Relaxed point defects in PdAu3 (I4/mmm)

Each is one defect in a periodic cell, named by the atoms that it adds and removes. Nearby atoms may have rearranged, and its site needn't be the most stable one. Unless it was free, the lattice is the bulk crystal's, which may come from another functional.

One Pd vacancy (Au36Pd11), relaxed in r2SCAN:
47
Lattice="-6.1928 -6.1928 -3.9471 6.1928 -6.1928 -3.9471 4.1286 -4.1286 7.8941" pbc="T T T"
Au 0.001 -10.353 -5.951
Pd 2.056 -10.332 -3.953
Au -0.001 -8.257 -3.947
Au 4.141 -8.244 -3.949
Pd -2.082 -6.192 -3.947
Pd 2.082 -6.193 -3.947
Au 2.069 -12.393 -1.971
Au 0 -10.323 -1.973
Au 4.134 -10.316 -1.975
Au -2.073 -8.256 -1.977
Au 2.071 -8.253 -1.975
Au 6.196 -8.227 -2.006
Au -4.159 -6.194 -2.006
Au 0 -6.191 -1.975
Au 4.16 -6.193 -2.004
Au -2.066 -4.126 -1.975
Au 2.065 -4.128 -1.973
Pd 4.129 -12.401 0.002
Au -2.067 -10.315 0.012
Au 2.066 -10.32 -0.001
Au 6.193 -10.321 0.001
Pd -0.006 -8.262 0.004
Pd 4.135 -8.252 -0.004
Au -2.065 -6.193 -0.001
Au 2.062 -6.194 0.001
Au 6.195 -6.199 -0.012
Pd -0.001 -4.113 -0.002
Pd 4.139 -4.139 -0.009
Au 2.052 -2.053 -0.005
Au 2.064 -12.386 1.973
Au 6.195 -12.388 1.975
Au -0.032 -10.322 2.004
Au 4.129 -10.323 1.975
Au 8.288 -10.321 2.006
Au -2.067 -8.287 2.006
Au 2.058 -8.261 1.975
Au 6.202 -8.259 1.977
Au -0.006 -6.198 1.975
Au 4.129 -6.191 1.973
Au 2.06 -4.121 1.971
Au -0.013 -8.27 3.949
Au 4.129 -8.257 3.947
Pd 2.064 -2.064 3.947
Au 8.269 -8.269 3.952
Pd 2.073 -6.182 3.953
Pd 6.183 -6.182 3.956
Au 4.127 -6.161 5.951

One Au vacancy (Au35Pd12), relaxed in r2SCAN:
47
Lattice="-6.1928 -6.1928 -3.9471 6.1928 -6.1928 -3.9471 4.1286 -4.1286 7.8941" pbc="T T T"
Pd -0.002 -12.371 -7.884
Pd 2.059 -14.437 -3.957
Au 0.003 -12.326 -3.994
Pd -2.048 -10.323 -3.959
Pd 2.049 -10.323 -3.962
Au 0.002 -8.319 -3.993
Au 4.122 -8.252 -3.951
Au -4.125 -8.254 -3.948
Pd -2.071 -6.2 -3.947
Pd 2.073 -6.199 -3.947
Au 2.06 -12.389 -1.973
Au 0.005 -10.33 -1.982
Au 4.13 -10.32 -1.974
Au -2.054 -8.264 -1.986
Au 2.058 -8.264 -1.982
Au 6.19 -8.239 -1.977
Au -4.163 -6.161 -1.979
Au 0.001 -6.197 -1.983
Au 4.164 -6.159 -1.976
Au -2.087 -4.13 -1.979
Au 2.087 -4.133 -1.974
Au 2.127 -14.448 0.048
Pd 0.015 -12.388 0.011
Pd 4.126 -12.398 0.015
Au 2.067 -10.326 0.009
Au 6.191 -10.322 0.007
Pd 0 -8.258 0
Pd 4.134 -8.246 -0.002
Au -2.072 -6.195 -0.01
Au 2.07 -6.195 -0.005
Pd -0.001 -4.13 -0.006
Au 2.099 -12.418 1.979
Au 6.159 -12.418 1.976
Au -0.005 -10.311 1.985
Au 4.13 -10.338 1.98
Au 8.259 -10.308 1.98
Au 2.061 -8.256 1.981
Au 6.199 -8.25 1.975
Au -2.068 -8.248 1.982
Au -0.006 -6.201 1.981
Au 4.138 -6.19 1.972
Au 2.06 -4.13 1.975
Au 4.131 -8.259 3.949
Au 4.128 -4.127 3.948
Au -0.066 -8.256 3.995
Pd 2.051 -6.197 3.955
Au 4.129 -6.196 5.92
